Relaxed structures from a DFT study of cyclo[C(C(CH3)2)CH(O)CHC(CH2)CHCH] adsorbed on Ru(0001)

They can include metastable forms and reference structures, such as a clean host or a free molecule. Learned potentials proposed many of the starting structures, and made any amorphous part.

A slab (C10H12ORu100), relaxed in rev-vdW-DF2 with the first 50 atoms held:
123
Lattice="13.5531 0 0 -6.7765 11.7373 0 0 0 22.5" pbc="T T F"
Ru 0 1.565 6
Ru 2.711 1.565 6
Ru 5.421 1.565 6
Ru 8.132 1.565 6
Ru 10.842 1.565 6
Ru -1.355 3.912 6
Ru 1.355 3.912 6
Ru 4.066 3.912 6
Ru 6.777 3.912 6
Ru 9.487 3.912 6
Ru -2.711 6.26 6
Ru 0 6.26 6
Ru 2.711 6.26 6
Ru 5.421 6.26 6
Ru 8.132 6.26 6
Ru -4.066 8.607 6
Ru -1.355 8.607 6
Ru 1.355 8.607 6
Ru 4.066 8.607 6
Ru 6.776 8.607 6
Ru -5.421 10.955 6
Ru -2.711 10.955 6
Ru 0 10.955 6
Ru 2.711 10.955 6
Ru 5.421 10.955 6
Ru 1.355 0.782 8.138
Ru 4.066 0.782 8.138
Ru 6.777 0.782 8.138
Ru 9.487 0.782 8.138
Ru 12.198 0.782 8.138
Ru 0 3.13 8.138
Ru 2.711 3.13 8.138
Ru 5.421 3.13 8.138
Ru 8.132 3.13 8.138
Ru 10.843 3.13 8.138
Ru -1.355 5.477 8.138
Ru 1.355 5.477 8.138
Ru 4.066 5.477 8.138
Ru 6.777 5.477 8.138
Ru 9.487 5.477 8.138
Ru -2.711 7.825 8.138
Ru 0 7.825 8.138
Ru 2.711 7.825 8.138
Ru 5.421 7.825 8.138
Ru 8.132 7.825 8.138
Ru -4.066 10.172 8.138
Ru -1.355 10.172 8.138
Ru 1.355 10.172 8.138
Ru 4.066 10.172 8.138
Ru 6.777 10.172 8.138
Ru 5.405 1.584 10.248
Ru 10.857 1.577 10.25
Ru 0.009 1.573 10.28
Ru 2.703 1.567 10.275
Ru 8.129 1.572 10.252
Ru -1.35 3.916 10.283
Ru 1.35 3.916 10.28
Ru 4.066 3.916 10.277
Ru 6.769 3.918 10.272
Ru 9.491 3.913 10.275
Ru -2.714 6.266 10.28
Ru -0.006 6.263 10.28
Ru 2.712 6.262 10.286
Ru 5.418 6.262 10.279
Ru 8.127 6.264 10.275
Ru -4.067 8.607 10.273
Ru -1.363 8.606 10.273
Ru 1.363 8.599 10.263
Ru 4.07 8.621 10.267
Ru 6.774 8.614 10.276
Ru 2.721 10.934 10.276
Ru 5.407 10.942 10.284
Ru -5.424 10.954 10.271
Ru -2.715 10.953 10.283
Ru -0.001 10.952 10.27
Ru 1.376 0.782 12.333
Ru 4.019 0.778 12.323
Ru 6.741 0.769 12.316
Ru 9.475 0.795 12.341
Ru 12.233 0.792 12.338
Ru 0.019 3.149 12.344
Ru 2.695 3.131 12.336
Ru 10.877 3.156 12.328
Ru -1.359 5.48 12.344
Ru 1.356 5.487 12.34
Ru 4.058 5.498 12.337
Ru 6.776 5.529 12.335
Ru 9.495 5.501 12.332
Ru -2.724 7.819 12.345
Ru -0.006 7.794 12.327
Ru 2.723 7.803 12.334
Ru 5.427 7.83 12.344
Ru 8.131 7.827 12.347
Ru 6.792 10.146 12.334
Ru -4.078 10.177 12.344
Ru -1.381 10.163 12.33
Ru 1.325 10.152 12.347
Ru 5.419 3.132 12.404
Ru 8.147 3.137 12.358
Ru 4.072 10.236 12.457
H 12.163 1.102 14.283
O 1.018 10.208 14.296
C 9.437 1.783 14.443
C 9.36 0.348 14.478
C 6.827 0.651 14.463
C 6.941 2.091 14.489
C 8.271 2.672 14.489
C 5.755 2.938 14.553
C 3.801 11.209 14.552
H 10.393 2.273 14.677
H 5.873 0.261 14.842
C 11.848 0.219 14.931
C 1.222 11.493 14.86
H 4.873 2.461 14.996
H 8.399 3.634 14.995
H 5.934 3.944 14.954
H 5.929 11.279 15.021
H 2.827 9.341 15.208
H 4.603 9.379 15.409
C 3.683 9.979 15.455
H 11.718 0.743 15.902
H 1.215 11.348 15.967
H 3.559 10.315 16.506

A slab (C10H12ORu100), relaxed in rev-vdW-DF2 with the first 50 atoms held:
123
Lattice="13.5531 0 0 -6.7765 11.7373 0 0 0 22.5" pbc="T T F"
Ru 0 1.565 6
Ru 2.711 1.565 6
Ru 5.421 1.565 6
Ru 8.132 1.565 6
Ru 10.842 1.565 6
Ru -1.355 3.912 6
Ru 1.355 3.912 6
Ru 4.066 3.912 6
Ru 6.777 3.912 6
Ru 9.487 3.912 6
Ru -2.711 6.26 6
Ru 0 6.26 6
Ru 2.711 6.26 6
Ru 5.421 6.26 6
Ru 8.132 6.26 6
Ru -4.066 8.607 6
Ru -1.355 8.607 6
Ru 1.355 8.607 6
Ru 4.066 8.607 6
Ru 6.776 8.607 6
Ru -5.421 10.955 6
Ru -2.711 10.955 6
Ru 0 10.955 6
Ru 2.711 10.955 6
Ru 5.421 10.955 6
Ru 1.355 0.782 8.138
Ru 4.066 0.782 8.138
Ru 6.777 0.782 8.138
Ru 9.487 0.782 8.138
Ru 12.198 0.782 8.138
Ru 0 3.13 8.138
Ru 2.711 3.13 8.138
Ru 5.421 3.13 8.138
Ru 8.132 3.13 8.138
Ru 10.843 3.13 8.138
Ru -1.355 5.477 8.138
Ru 1.355 5.477 8.138
Ru 4.066 5.477 8.138
Ru 6.777 5.477 8.138
Ru 9.487 5.477 8.138
Ru -2.711 7.825 8.138
Ru 0 7.825 8.138
Ru 2.711 7.825 8.138
Ru 5.421 7.825 8.138
Ru 8.132 7.825 8.138
Ru -4.066 10.172 8.138
Ru -1.355 10.172 8.138
Ru 1.355 10.172 8.138
Ru 4.066 10.172 8.138
Ru 6.777 10.172 8.138
Ru -4.058 8.622 10.246
Ru 0.001 1.567 10.27
Ru 2.709 1.567 10.277
Ru 5.421 1.57 10.283
Ru 8.136 1.57 10.277
Ru 10.844 1.573 10.277
Ru -1.354 3.911 10.272
Ru 1.356 3.921 10.268
Ru 4.067 3.913 10.28
Ru 6.775 3.912 10.268
Ru 9.493 3.91 10.274
Ru -2.709 6.255 10.277
Ru 0.007 6.255 10.27
Ru 2.708 6.258 10.287
Ru 5.423 6.257 10.297
Ru 8.125 6.253 10.279
Ru -1.349 8.607 10.271
Ru 1.35 8.608 10.277
Ru 4.05 8.622 10.261
Ru 6.761 8.607 10.266
Ru -5.424 10.95 10.275
Ru -2.714 10.957 10.276
Ru 0.007 10.955 10.278
Ru 2.707 10.961 10.276
Ru 5.415 10.951 10.275
Ru 1.349 0.823 12.327
Ru 4.076 0.806 12.334
Ru 6.783 0.785 12.336
Ru 9.487 0.79 12.342
Ru 12.19 0.814 12.329
Ru 0.01 3.126 12.342
Ru 2.694 3.106 12.336
Ru 5.43 3.083 12.332
Ru 8.14 3.109 12.333
Ru 10.856 3.126 12.345
Ru 1.322 5.45 12.332
Ru -1.346 5.477 12.343
Ru 9.525 5.455 12.327
Ru -2.665 7.805 12.311
Ru -0.023 7.823 12.332
Ru 8.182 7.808 12.32
Ru -1.324 10.175 12.329
Ru 1.345 10.19 12.334
Ru 4.036 10.237 12.328
Ru 4.056 5.445 12.384
Ru 6.824 5.493 12.393
Ru 2.658 7.844 12.358
Ru 5.396 7.811 12.401
Ru -4.023 10.167 12.388
Ru 6.777 10.188 12.382
H 4.489 4.849 14.131
H 2.196 7.655 14.274
O 6.95 5.697 14.373
C 4.372 7.139 14.529
C 5.666 7.783 14.526
C 8.19 7.76 14.468
C -5.314 9.208 14.497
C 5.747 9.232 14.45
C 6.989 9.948 14.527
C -4.063 9.936 14.555
H 4.859 9.826 14.697
H 9.101 7.268 14.834
C 4.227 5.682 14.898
C 6.934 7.007 14.901
C 3.127 7.915 14.891
H 3.227 9.002 14.923
H -3.2 9.37 14.923
H -4.125 10.945 14.981
H 6.991 10.947 14.972
H 3.217 5.46 15.26
H 4.98 5.378 15.644
H 2.766 7.578 15.881
H 6.943 6.889 16.014

A slab (C10H12ORu100), relaxed in rev-vdW-DF2 with the first 50 atoms held:
123
Lattice="13.5531 0 0 -6.7765 11.7373 0 0 0 22.5" pbc="T T F"
Ru 0 1.565 6
Ru 2.711 1.565 6
Ru 5.421 1.565 6
Ru 8.132 1.565 6
Ru 10.842 1.565 6
Ru -1.355 3.912 6
Ru 1.355 3.912 6
Ru 4.066 3.912 6
Ru 6.777 3.912 6
Ru 9.487 3.912 6
Ru -2.711 6.26 6
Ru 0 6.26 6
Ru 2.711 6.26 6
Ru 5.421 6.26 6
Ru 8.132 6.26 6
Ru -4.066 8.607 6
Ru -1.355 8.607 6
Ru 1.355 8.607 6
Ru 4.066 8.607 6
Ru 6.776 8.607 6
Ru -5.421 10.955 6
Ru -2.711 10.955 6
Ru 0 10.955 6
Ru 2.711 10.955 6
Ru 5.421 10.955 6
Ru 1.355 0.782 8.138
Ru 4.066 0.782 8.138
Ru 6.777 0.782 8.138
Ru 9.487 0.782 8.138
Ru 12.198 0.782 8.138
Ru 0 3.13 8.138
Ru 2.711 3.13 8.138
Ru 5.421 3.13 8.138
Ru 8.132 3.13 8.138
Ru 10.843 3.13 8.138
Ru -1.355 5.477 8.138
Ru 1.355 5.477 8.138
Ru 4.066 5.477 8.138
Ru 6.777 5.477 8.138
Ru 9.487 5.477 8.138
Ru -2.711 7.825 8.138
Ru 0 7.825 8.138
Ru 2.711 7.825 8.138
Ru 5.421 7.825 8.138
Ru 8.132 7.825 8.138
Ru -4.066 10.172 8.138
Ru -1.355 10.172 8.138
Ru 1.355 10.172 8.138
Ru 4.066 10.172 8.138
Ru 6.777 10.172 8.138
Ru 0.006 1.569 10.253
Ru 2.717 1.568 10.278
Ru 5.417 1.568 10.272
Ru 8.128 1.573 10.283
Ru 10.832 1.568 10.287
Ru -1.36 3.915 10.274
Ru 1.359 3.918 10.284
Ru 4.07 3.912 10.273
Ru 6.772 3.919 10.276
Ru 9.494 3.912 10.284
Ru -2.711 6.259 10.274
Ru -0.004 6.258 10.277
Ru 2.709 6.261 10.274
Ru 5.422 6.261 10.281
Ru 8.139 6.259 10.275
Ru -4.064 8.607 10.268
Ru -1.356 8.607 10.273
Ru 1.354 8.608 10.268
Ru 4.066 8.611 10.273
Ru 6.782 8.61 10.271
Ru -5.423 10.948 10.268
Ru 5.416 10.936 10.252
Ru -2.711 10.952 10.271
Ru 0 10.952 10.278
Ru 2.7 10.964 10.271
Ru 1.407 0.808 12.312
Ru 4.053 0.78 12.331
Ru 6.72 0.766 12.347
Ru 12.257 0.785 12.306
Ru 2.72 3.129 12.341
Ru 0.037 3.153 12.331
Ru 5.384 3.154 12.33
Ru -1.344 5.501 12.335
Ru 1.363 5.486 12.337
Ru 4.072 5.483 12.34
Ru 6.766 5.503 12.331
Ru 9.493 5.513 12.329
Ru -2.707 7.828 12.342
Ru -0.001 7.823 12.341
Ru 2.703 7.804 12.331
Ru 5.422 7.789 12.325
Ru 8.148 7.795 12.335
Ru 1.325 10.116 12.325
Ru -4.034 10.175 12.333
Ru -1.363 10.153 12.33
Ru 10.898 3.121 12.385
Ru 8.11 3.172 12.37
Ru 4.055 10.147 12.396
Ru 6.821 10.177 12.384
Ru 9.439 0.784 12.457
H 7.659 3.475 14.226
H 6.394 1.032 14.368
O 11.166 2.901 14.355
C 12.374 0.835 14.453
C 4.397 10.383 14.537
C 3.162 11.105 14.507
C 5.65 11.125 14.494
C 9.86 0.817 14.572
C 8.561 1.435 14.575
C 6.893 10.396 14.556
H -0.257 1.33 14.792
H 2.277 10.522 14.775
H 0.585 11.311 14.832
C 7.31 0.662 14.928
C 11.136 1.6 14.907
C 8.389 2.894 14.911
H -5.785 10.96 14.899
H 9.324 3.452 15.004
H 4.407 9.386 14.985
H 6.834 9.388 14.98
H 7.796 2.992 15.839
H 7.014 0.894 15.971
H 11.168 1.738 16.015

A slab (C10H12ORu100), relaxed in rev-vdW-DF2 with the first 50 atoms held:
123
Lattice="13.5531 0 0 -6.7765 11.7373 0 0 0 22.5" pbc="T T F"
Ru 0 1.565 6
Ru 2.711 1.565 6
Ru 5.421 1.565 6
Ru 8.132 1.565 6
Ru 10.842 1.565 6
Ru -1.355 3.912 6
Ru 1.355 3.912 6
Ru 4.066 3.912 6
Ru 6.777 3.912 6
Ru 9.487 3.912 6
Ru -2.711 6.26 6
Ru 0 6.26 6
Ru 2.711 6.26 6
Ru 5.421 6.26 6
Ru 8.132 6.26 6
Ru -4.066 8.607 6
Ru -1.355 8.607 6
Ru 1.355 8.607 6
Ru 4.066 8.607 6
Ru 6.776 8.607 6
Ru -5.421 10.955 6
Ru -2.711 10.955 6
Ru 0 10.955 6
Ru 2.711 10.955 6
Ru 5.421 10.955 6
Ru 1.355 0.782 8.138
Ru 4.066 0.782 8.138
Ru 6.777 0.782 8.138
Ru 9.487 0.782 8.138
Ru 12.198 0.782 8.138
Ru 0 3.13 8.138
Ru 2.711 3.13 8.138
Ru 5.421 3.13 8.138
Ru 8.132 3.13 8.138
Ru 10.843 3.13 8.138
Ru -1.355 5.477 8.138
Ru 1.355 5.477 8.138
Ru 4.066 5.477 8.138
Ru 6.777 5.477 8.138
Ru 9.487 5.477 8.138
Ru -2.711 7.825 8.138
Ru 0 7.825 8.138
Ru 2.711 7.825 8.138
Ru 5.421 7.825 8.138
Ru 8.132 7.825 8.138
Ru -4.066 10.172 8.138
Ru -1.355 10.172 8.138
Ru 1.355 10.172 8.138
Ru 4.066 10.172 8.138
Ru 6.777 10.172 8.138
Ru 6.762 8.573 10.248
Ru -5.412 10.976 10.249
Ru 5.422 10.959 10.249
Ru 0.004 1.568 10.289
Ru 2.709 1.566 10.258
Ru 5.424 1.567 10.28
Ru 8.122 1.566 10.285
Ru 10.844 1.574 10.271
Ru -1.354 3.917 10.273
Ru 1.352 3.909 10.276
Ru 4.056 3.908 10.284
Ru 6.772 3.916 10.282
Ru 9.488 3.913 10.274
Ru 8.129 6.243 10.276
Ru -2.707 6.258 10.275
Ru -0.003 6.264 10.275
Ru 2.71 6.269 10.276
Ru 5.412 6.26 10.264
Ru -4.06 8.604 10.26
Ru -1.354 8.607 10.269
Ru 1.354 8.608 10.278
Ru 4.068 8.607 10.293
Ru -2.709 10.958 10.278
Ru 0.001 10.955 10.277
Ru 2.705 10.954 10.279
Ru 6.765 0.781 12.339
Ru 9.446 0.813 12.324
Ru 12.164 0.788 12.348
Ru 8.127 3.142 12.343
Ru 10.84 3.143 12.335
Ru -0.025 3.172 12.338
Ru 2.696 3.158 12.346
Ru 5.43 3.151 12.337
Ru -1.355 5.483 12.344
Ru 1.356 5.482 12.339
Ru 4.053 5.468 12.335
Ru 6.775 5.466 12.337
Ru 9.5 5.462 12.336
Ru -2.682 7.806 12.331
Ru -0.002 7.825 12.346
Ru 2.692 7.821 12.343
Ru 8.169 7.775 12.326
Ru 6.79 10.066 12.281
Ru -4.059 10.166 12.342
Ru -1.322 10.157 12.334
Ru 1.331 10.174 12.341
Ru 4.085 0.794 12.367
Ru 5.374 7.84 12.438
Ru 4.093 10.235 12.36
Ru 1.336 0.788 12.543
O 4.868 11.486 14.077
C 2.716 1.111 14.318
C 7.903 9.4 14.314
H 3.794 0.791 14.429
C 6.492 9.657 14.419
C -4.581 10.372 14.443
C 1.763 0.035 14.535
H 8.224 8.346 14.467
C 0.373 0.372 14.598
C 5.563 8.472 14.569
H 2.547 2.074 14.817
H 7.041 6.8 14.806
C 6.059 11.067 14.816
H 3.705 9.656 14.897
H 0.111 1.362 14.985
H -3.689 10.075 15.009
H 3.568 7.914 15.224
C 6.17 7.262 15.298
C 4.244 8.782 15.285
H 5.412 6.472 15.395
H 5.748 11.08 15.884
H 6.484 7.562 16.319
H 4.439 8.966 16.362
